Relaxed crystal structures

AuTeCl7 (P-1), relaxed in r2SCAN+D4:
{"group": "P-1", "cell": {"a": 7.519, "b": 7.312, "c": 9.674, "alpha": 76.3, "beta": 89.48, "gamma": 89.03}, "sites": [["Au", "2i", 0.0704, 0.2648, 0.4714], ["Te", "2i", 0.3117, 0.7149, 0.2274], ["Cl", "2i", 0.0499, 0.1561, 0.7145], ["Cl", "2i", 0.0898, 0.3793, 0.2291], ["Cl", "2i", 0.1888, 0.7905, 1.0007], ["Cl", "2i", 0.2267, 0.7922, 0.5459], ["Cl", "2i", 0.3672, 0.3259, 0.4849], ["Cl", "2i", 0.4296, 0.4129, 0.849], ["Cl", "2i", 0.4268, 0.0142, 0.2035]]}

AuTe2Cl (Cmcm), relaxed in r2SCAN+D4:
{"group": "Cmcm", "cell": {"a": 3.995, "b": 12.382, "c": 8.843}, "sites": [["Au", "4a", 0, 0, 0], ["Te", "8f", 0, 0.6299, 0.0875], ["Cl", "4c", 0, 0.3257, 0.25]]}

AuTe2Cl (Cmcm), relaxed in r2SCAN+D4:
{"group": "Cmcm", "cell": {"a": 3.939, "b": 14.196, "c": 8.311}, "sites": [["Au", "4a", 0, 0, 0], ["Te", "8f", 0, 0.6194, 0.0795], ["Cl", "4c", 0, 0.8332, 0.25]]}

AuTeCl (P21/m), relaxed in r2SCAN+D4:
{"group": "P2_1/m", "cell": {"a": 5.956, "b": 3.986, "c": 7.105, "beta": 100.17}, "sites": [["Te", "2e", -0.1172, 0.25, 0.0915], ["Au", "2e", 0.1484, 0.25, 0.4099], ["Cl", "2e", 0.4112, 0.25, 0.6992]]}
